Relaxed structures from a DFT study of one Pd atom on free-standing monolayer h-BN with a single N vacancy

They can include metastable forms and reference structures, such as a clean host or a free molecule. Learned potentials proposed many of the starting structures, and made any amorphous part.

A slab (B36N35Pd, net moment 1 μB), relaxed in r2SCAN+rVV10:
72
Lattice="14.9964 0 0 -7.4982 12.9873 0 0 0 14" pbc="T T F"
N 4.998 0 6.123
N 7.497 0 6.105
B 6.248 0.722 6.112
B 8.746 0.722 6.135
N 6.247 2.165 6.122
N 8.746 2.164 6.138
B 4.998 2.886 6.138
B 7.497 2.886 6.127
N -2.501 4.329 6.13
N 2.498 4.33 6.129
N 4.997 4.329 6.126
N 7.497 4.329 6.13
N 9.996 4.329 6.126
B -1.251 5.051 6.115
B 1.248 5.051 6.119
B 3.748 5.051 6.118
B 6.247 5.051 6.13
B 8.746 5.051 6.125
B 11.245 5.051 6.108
N -1.251 6.493 6.068
N 1.248 6.493 6.084
N 3.748 6.494 6.113
N 6.247 6.494 6.143
N 8.746 6.494 6.127
N 11.246 6.493 6.082
B -2.501 7.215 6.068
B -0.002 7.215 6.07
B 2.498 7.215 6.1
B 4.997 7.215 6.141
B 9.996 7.215 6.109
N -5 8.658 6.129
N -2.501 8.658 6.066
N -0.002 8.658 6.065
N 2.498 8.658 6.112
B -3.75 9.379 6.112
B -1.251 9.379 6.066
B 1.248 9.38 6.094
N -3.751 10.823 6.148
N -1.251 10.823 6.077
N 1.249 10.822 6.108
B -2.5 11.544 6.113
B -0.002 11.544 6.093
N 9.995 -0.001 6.171
B 3.752 0.722 6.2
B 11.241 0.722 6.247
N 3.748 2.165 6.182
N 11.245 2.165 6.215
B 2.501 2.89 6.203
B 9.996 2.886 6.156
B 12.493 2.89 6.222
N -0.002 4.329 6.153
B 7.496 7.215 6.159
N 4.996 8.658 6.176
N 7.497 8.658 6.216
B 3.747 9.379 6.167
B 6.245 9.376 6.249
B 8.748 9.376 6.222
N 3.747 10.822 6.211
B 2.497 11.544 6.164
N -1.253 2.173 6.348
N 1.25 2.172 6.329
B -0.002 2.894 6.285
N -6.243 10.818 6.347
B -4.994 11.541 6.282
B 4.991 11.541 6.334
N -4.992 12.985 6.327
N 6.241 10.817 6.378
N 4.989 12.985 6.378
B 1.307 0.755 6.589
B 13.69 0.757 6.617
B 7.5 11.48 6.614
Pd 0.014 0.01 7.935

A slab (B36N35Pd, net moment 1 μB), relaxed in r2SCAN+rVV10:
72
Lattice="14.9964 0 0 -7.4982 12.9873 0 0 0 14" pbc="T T F"
B 6.231 0.712 6.101
B 8.73 0.712 6.091
N 6.231 2.155 6.098
N 8.731 2.155 6.086
B 4.981 2.877 6.129
B 7.481 2.876 6.08
B 9.98 2.876 6.11
N 2.482 4.32 6.142
N 4.981 4.319 6.098
N 7.481 4.319 6.073
N 9.98 4.319 6.08
N 12.48 4.319 6.123
B -1.267 5.041 6.124
B 1.232 5.042 6.134
B 3.732 5.041 6.102
B 6.231 5.041 6.08
B 8.73 5.041 6.072
B 11.23 5.041 6.084
N -1.267 6.483 6.074
N 1.232 6.483 6.081
N 3.731 6.484 6.078
N 6.231 6.484 6.086
N 8.73 6.484 6.08
N 11.23 6.484 6.066
B -2.517 7.205 6.068
B -0.018 7.205 6.069
B 2.482 7.205 6.075
B 4.981 7.205 6.091
B 7.48 7.206 6.109
B 9.98 7.206 6.084
N -2.518 8.649 6.073
N -0.018 8.648 6.056
N 2.482 8.649 6.073
N 4.98 8.648 6.123
N 9.98 8.649 6.122
B -3.767 9.37 6.122
B -1.268 9.37 6.069
B 1.232 9.37 6.066
B 3.731 9.37 6.119
N -1.268 10.813 6.08
N 1.232 10.813 6.073
B -2.517 11.534 6.132
B -0.018 11.535 6.074
B 2.481 11.534 6.119
N -2.517 12.977 6.142
N -0.018 12.977 6.077
N 2.481 12.977 6.124
B 3.736 0.712 6.232
B 11.224 0.712 6.212
N 3.732 2.155 6.205
N 11.229 2.155 6.181
B 2.484 2.88 6.232
B 12.477 2.88 6.21
N -0.018 4.319 6.178
N 7.48 8.648 6.178
B 6.228 9.366 6.209
B 8.732 9.367 6.208
N -3.767 10.813 6.176
N 3.731 10.813 6.163
B -0.018 2.884 6.312
B -5.01 11.531 6.311
B 4.974 11.531 6.302
N 1.234 2.164 6.372
N 13.727 2.163 6.356
N 6.223 10.806 6.353
N 8.736 10.807 6.353
N -5.007 12.975 6.372
N 4.971 12.975 6.357
B 1.291 0.746 6.63
B 13.67 0.744 6.613
B 7.479 11.468 6.608
Pd 7.474 12.973 7.944

A slab (B36N35Pd, net moment 1 μB), relaxed in r2SCAN+rVV10:
72
Lattice="14.9964 0 0 -7.4982 12.9873 0 0 0 14" pbc="T T F"
Pd 7.472 12.974 6.059
B 1.29 0.746 7.378
B 13.67 0.745 7.394
B 7.479 11.467 7.391
N 1.234 2.164 7.635
N 13.727 2.163 7.646
N 8.736 10.807 7.642
N -5.008 12.975 7.633
B -0.018 2.884 7.691
N 6.225 10.807 7.656
B -5.01 11.531 7.687
B 4.975 11.531 7.711
N 4.973 12.975 7.658
B 3.736 0.712 7.775
B 11.225 0.712 7.798
N 3.732 2.155 7.804
N 11.229 2.155 7.821
B 2.484 2.88 7.776
B 12.477 2.88 7.788
N -0.018 4.319 7.824
N 7.48 8.648 7.818
B 6.229 9.366 7.795
B 8.732 9.366 7.784
N -3.767 10.813 7.82
N 3.732 10.813 7.847
B 6.231 0.712 7.904
B 8.73 0.712 7.914
N 6.23 2.155 7.908
N 8.73 2.155 7.915
B 4.981 2.876 7.878
B 7.48 2.876 7.921
B 9.98 2.876 7.888
N 2.481 4.32 7.865
N 4.981 4.319 7.908
N 7.48 4.319 7.925
N 9.98 4.319 7.911
N 12.48 4.32 7.869
B -1.267 5.042 7.871
B 1.232 5.042 7.87
B 3.731 5.041 7.905
B 6.231 5.041 7.92
B 8.73 5.041 7.92
B 11.229 5.041 7.905
N -1.267 6.484 7.917
N 1.232 6.483 7.92
N 3.731 6.484 7.927
N 6.231 6.484 7.914
N 8.73 6.484 7.91
N 11.23 6.484 7.919
B -2.517 7.205 7.92
B -0.018 7.205 7.927
B 2.482 7.205 7.929
B 4.981 7.205 7.913
B 7.48 7.205 7.886
B 9.98 7.205 7.903
N -2.518 8.649 7.915
N -0.018 8.648 7.94
N 2.482 8.649 7.931
N 4.981 8.649 7.883
N 9.98 8.648 7.865
B -3.766 9.37 7.867
B -1.268 9.37 7.926
B 1.232 9.37 7.936
B 3.731 9.37 7.889
N -1.268 10.813 7.918
N 1.232 10.813 7.931
B -2.517 11.534 7.867
B -0.018 11.534 7.929
B 2.481 11.534 7.889
N -2.517 12.977 7.863
N -0.018 12.977 7.927
N 2.482 12.977 7.884
